Relaxed structures: Pnma GdScO3(100) on F-43m AlSb(110)

2 cells of GdScO3(100) on 3 of AlSb(110), with [010] along [1-1-2]; the film is strained by −2.1% and −4.5% in the plane and +2.5% along its normal. The learned potential PET-MAD placed the film on the substrate, for up to three pairs of terminations. DFT then relaxed up to 6 Å on each side of the interface, with the rest of the substrate held and the rest of the film rigid, and the same atoms of each slab alone.

The interface (33 Al, 28 Gd, 84 O, 33 Sb and 28 Sc atoms), relaxed in r2SCAN+rVV10:
206
Lattice="4.3594 6.1652 0 -8.7189 6.1652 0 0 0 57.6" pbc="T T F"
Sb -2.184 1.735 7.124
Sb -6.543 7.9 7.124
Sb -2.184 7.9 7.124
Al -0.007 0.486 7.934
Al -4.366 6.652 7.934
Al -0.007 6.652 7.934
Al -2.177 3.056 9.452
Al -6.537 9.221 9.452
Al -2.177 9.221 9.452
Sb -4.357 4.606 9.59
Sb 0.002 4.606 9.59
Sb -4.357 10.772 9.59
Al -0.001 0.02 11.75
Sb -2.178 1.57 11.705
Al -4.36 6.186 11.75
Al -0.001 6.186 11.75
Sb -6.538 7.736 11.705
Sb -2.178 7.736 11.705
Al -2.18 3.083 13.907
Al 2.18 3.083 13.907
Sb -4.359 4.624 13.907
Sb 0 4.624 13.907
Al -2.18 9.248 13.907
Sb -4.359 10.789 13.907
Al 0 0 16.087
Sb -2.18 1.541 16.087
Al -4.359 6.165 16.087
Al 0 6.165 16.087
Sb -6.539 7.707 16.087
Sb -2.18 7.707 16.087
Al -2.18 3.083 18.267
Al 2.18 3.083 18.267
Sb -4.359 4.624 18.267
Sb 0 4.624 18.267
Al -2.18 9.248 18.267
Sb -4.359 10.789 18.267
Al 0 0 20.446
Sb -2.18 1.541 20.446
Al -4.359 6.165 20.446
Al 0 6.165 20.446
Sb -6.539 7.707 20.446
Sb -2.18 7.707 20.446
Al -2.18 3.083 22.626
Al 2.18 3.083 22.626
Sb -4.359 4.624 22.626
Sb 0 4.624 22.626
Al -2.18 9.248 22.626
Sb -4.359 10.789 22.626
Sb -6.507 7.651 24.742
Al -0.011 0.017 24.787
Al -0.021 6.188 24.758
Sb -2.187 7.723 24.788
Sb -2.206 1.57 24.864
Al -4.334 6.119 24.868
Sb 0.022 4.419 26.775
Al -6.447 9.18 26.889
Al -2.119 9.33 26.906
Sb -4.337 10.794 26.927
Al -2.295 3.116 27.083
Sb -4.385 4.753 27.198
Al 0.146 6.346 28.467
Sb -2.032 7.61 28.91
Al 4.292 6.188 29.069
Sb -6.688 7.965 29.177
Sb -2.194 1.6 29.326
Al -4.447 6.562 29.314
O -4.85 11.377 30.453
O -4.287 6.634 31.104
O -0.017 3.727 31.223
O -1.897 10.235 31.295
Gd 1.94 4.79 31.626
O -2.984 3.888 31.78
Gd -2.435 8.147 31.871
Sc -3.541 11.125 31.977
Sc -1.31 4.897 32.124
O -7.297 6.82 32.053
Sc -5.683 7.877 32.116
O 0.317 6.247 32.216
Sc 0.912 8.187 32.174
O -4.226 9.227 32.378
Gd -0.167 1.993 32.56
Gd -4.739 4.947 32.567
O 1.895 3.143 33.198
O 3.483 5.516 33.245
O -2.313 6.342 33.303
O -0.688 8.639 33.274
O -2.35 1.733 33.815
O -0.75 4.087 33.938
O -5.11 7.058 33.917
O -2.507 10.862 34.009
Gd -0.325 6.565 34.584
Gd -4.639 9.667 34.596
O 0.295 1.529 34.764
O -4.019 4.554 34.755
Sc 3.045 6.486 35.009
Sc 0.887 3.442 35.072
Sc -3.479 6.48 35.055
Sc -1.313 9.6 35.103
O -2.946 8.418 35.342
O 1.388 5.378 35.353
Gd -2.299 3.37 35.489
Gd -6.716 6.448 35.454
O -1.837 5.895 36.173
O -0.194 8.222 36.17
O -6.2 9.011 36.166
O -4.568 11.346 36.169
O -0.203 3.611 36.869
O -4.562 6.694 36.869
O 2.505 7.462 36.869
O -1.854 10.544 36.869
Gd 2.022 4.924 37.561
Gd -2.338 8.007 37.561
O -2.982 3.843 37.666
O -7.341 6.925 37.666
Sc -1.32 4.973 37.99
Sc -5.679 8.056 37.99
Sc 0.861 8.056 37.99
Sc -3.498 11.138 37.99
O 0.342 6.104 38.314
O -4.018 9.187 38.314
Gd -0.3 1.942 38.413
Gd -4.659 5.025 38.413
O 1.919 3.256 39.104
O 3.576 5.569 39.108
O -2.441 6.339 39.104
O -0.784 8.652 39.108
O -0.786 4.029 39.813
O -5.146 7.111 39.813
O 1.92 7.88 39.815
O -2.439 10.963 39.815
Gd -0.302 6.566 40.507
Gd -4.661 9.649 40.507
O 0.342 1.482 40.608
O -4.018 4.565 40.608
Sc 0.86 3.435 40.929
Sc -3.499 6.517 40.929
Sc 3.04 6.516 40.93
Sc -1.32 9.598 40.93
O 1.378 5.385 41.254
O -2.982 8.468 41.254
Gd -2.338 3.382 41.358
Gd -6.698 6.464 41.358
O -0.199 8.235 42.049
O -4.559 11.318 42.049
O -1.856 5.925 42.052
O -6.215 9.008 42.052
O -0.203 3.611 42.755
O -4.562 6.694 42.755
O 2.505 7.462 42.755
O -1.854 10.544 42.755
Gd 2.022 4.924 43.447
Gd -2.338 8.007 43.447
O -2.982 3.843 43.552
O -7.341 6.925 43.552
Sc -1.32 4.973 43.875
Sc -5.679 8.056 43.875
Sc 0.861 8.056 43.876
Sc -3.498 11.138 43.876
O 0.342 6.104 44.199
O -4.018 9.187 44.199
Gd -0.3 1.942 44.299
Gd -4.659 5.025 44.299
O 1.919 3.256 44.99
O 3.576 5.569 44.993
O -2.441 6.339 44.99
O -0.784 8.652 44.993
O -2.411 1.721 45.654
O -0.801 4.014 45.658
O -6.771 4.804 45.654
O -5.16 7.096 45.658
Gd -0.318 6.577 46.35
Gd -4.678 9.66 46.35
O 0.323 1.504 46.521
O -4.037 4.587 46.521
Sc 0.837 3.472 46.797
Sc 2.999 6.524 46.797
Sc -3.523 6.555 46.797
Sc -1.36 9.607 46.797
Gd -2.312 3.363 47.219
O 1.342 5.406 47.164
Gd -6.671 6.446 47.219
O -3.017 8.489 47.164
O -1.857 5.936 47.862
O -0.221 8.243 47.862
O -6.216 9.019 47.862
O -4.58 11.325 47.862
O -1.928 1.375 48.53
O -0.309 3.667 48.53
O -6.287 4.457 48.53
O -4.669 6.75 48.53
Gd 1.898 5.012 49.423
Gd -2.461 8.095 49.423
O -2.803 3.713 49.508
O -7.163 6.796 49.508
Sc -1.375 5.171 49.643
Sc 0.659 8.045 49.643
Sc -5.735 8.254 49.643
Sc -3.7 11.128 49.643
Gd -0.176 1.854 49.898
Gd -4.535 4.936 49.898
O 0.273 6.161 50.172
O -4.087 9.244 50.172
O 1.54 3.142 50.538
O 3.543 5.976 50.537
O -2.82 6.225 50.538
O -0.817 9.059 50.537

The strained slab of Pnma GdScO3(100) alone (28 Gd, 84 O and 28 Sc atoms), relaxed in r2SCAN+rVV10:
140
Lattice="4.3594 6.1652 0 -8.7189 6.1652 0 0 0 33.6" pbc="T T F"
O 0.159 3.736 7.126
O -4.2 6.818 7.126
O 2.527 7.085 7.127
O -1.832 10.168 7.127
O -2.908 3.792 7.518
O -7.267 6.875 7.518
Gd 1.908 5.011 7.737
Gd -2.452 8.094 7.737
Sc -1.268 4.789 8.026
Sc -5.627 7.872 8.026
Sc 1.058 8.079 8.025
Sc -3.301 11.162 8.025
O 0.124 6.272 8.097
O -4.235 9.355 8.097
Gd -0.191 1.871 8.299
Gd -4.55 4.954 8.299
O 2.011 3.191 9.161
O 3.658 5.521 9.161
O -2.348 6.274 9.161
O -0.702 8.603 9.161
O -0.757 4.038 9.817
O -5.117 7.121 9.817
O 1.935 7.848 9.817
O -2.425 10.931 9.817
Gd -0.322 6.588 10.463
Gd -4.681 9.671 10.463
O 0.354 1.485 10.575
O -4.005 4.567 10.575
Sc 0.889 3.405 10.913
Sc -3.471 6.487 10.913
Sc 3.081 6.508 10.913
Sc -1.278 9.59 10.913
O 1.421 5.354 11.164
O -2.938 8.437 11.164
Gd -2.313 3.372 11.364
Gd -6.672 6.455 11.364
O -1.84 5.919 12.052
O -0.201 8.245 12.054
O -6.199 9.002 12.052
O -4.56 11.327 12.054
O -0.198 3.614 12.737
O -4.557 6.697 12.737
O 2.51 7.465 12.736
O -1.849 10.547 12.736
Gd 2.027 4.927 13.429
Gd -2.333 8.01 13.429
O -2.977 3.846 13.533
O -7.336 6.929 13.533
Sc -1.315 4.977 13.857
Sc -5.674 8.059 13.857
Sc 0.866 8.059 13.857
Sc -3.493 11.142 13.857
O 0.346 6.108 14.181
O -4.013 9.19 14.181
Gd -0.295 1.946 14.281
Gd -4.654 5.028 14.281
O 1.923 3.26 14.972
O 3.581 5.572 14.975
O -2.436 6.342 14.972
O -0.779 8.655 14.975
O -0.782 4.032 15.681
O -5.141 7.114 15.681
O 1.925 7.883 15.682
O -2.434 10.966 15.682
Gd -0.297 6.57 16.375
Gd -4.657 9.652 16.375
O 0.347 1.486 16.475
O -4.013 4.568 16.475
Sc 0.865 3.438 16.797
Sc -3.495 6.521 16.797
Sc 3.044 6.519 16.797
Sc -1.315 9.601 16.797
O 1.383 5.389 17.122
O -2.977 8.471 17.122
Gd -2.333 3.385 17.225
Gd -6.693 6.468 17.225
O -1.851 5.928 17.92
O -0.195 8.238 17.916
O -6.21 9.011 17.92
O -4.554 11.321 17.916
O -0.198 3.614 18.623
O -4.557 6.697 18.623
O 2.51 7.465 18.622
O -1.849 10.547 18.622
Gd 2.027 4.927 19.315
Gd -2.333 8.01 19.315
O -2.977 3.846 19.419
O -7.336 6.929 19.419
Sc -1.315 4.977 19.743
Sc -5.674 8.059 19.743
Sc 0.866 8.059 19.743
Sc -3.493 11.142 19.743
O 0.346 6.108 20.067
O -4.013 9.19 20.067
Gd -0.295 1.946 20.167
Gd -4.654 5.028 20.167
O 1.923 3.26 20.858
O 3.581 5.572 20.861
O -2.436 6.342 20.858
O -0.779 8.655 20.861
O -2.406 1.724 21.521
O -0.796 4.017 21.525
O -6.766 4.807 21.521
O -5.156 7.1 21.525
Gd -0.314 6.58 22.217
Gd -4.673 9.663 22.217
O 0.328 1.507 22.389
O -4.032 4.59 22.389
Sc 0.842 3.475 22.664
Sc 3.004 6.527 22.665
Sc -3.518 6.558 22.664
Sc -1.356 9.61 22.665
O 1.347 5.41 23.032
O -3.013 8.492 23.032
Gd -2.307 3.367 23.087
Gd -6.666 6.449 23.087
O -1.852 5.94 23.729
O -0.216 8.246 23.729
O -6.211 9.022 23.729
O -4.576 11.329 23.729
O -1.923 1.378 24.398
O -0.304 3.671 24.397
O -6.282 4.46 24.398
O -4.664 6.753 24.397
Gd 1.903 5.016 25.29
Gd -2.456 8.098 25.29
O -2.799 3.717 25.376
O -7.158 6.799 25.376
Sc -1.371 5.174 25.511
Sc 0.664 8.049 25.51
Sc -5.73 8.257 25.511
Sc -3.696 11.131 25.51
Gd -0.171 1.857 25.766
Gd -4.53 4.94 25.766
O 0.277 6.165 26.039
O -4.082 9.247 26.039
O 1.545 3.146 26.406
O 3.548 5.979 26.404
O -2.815 6.228 26.406
O -0.812 9.062 26.404
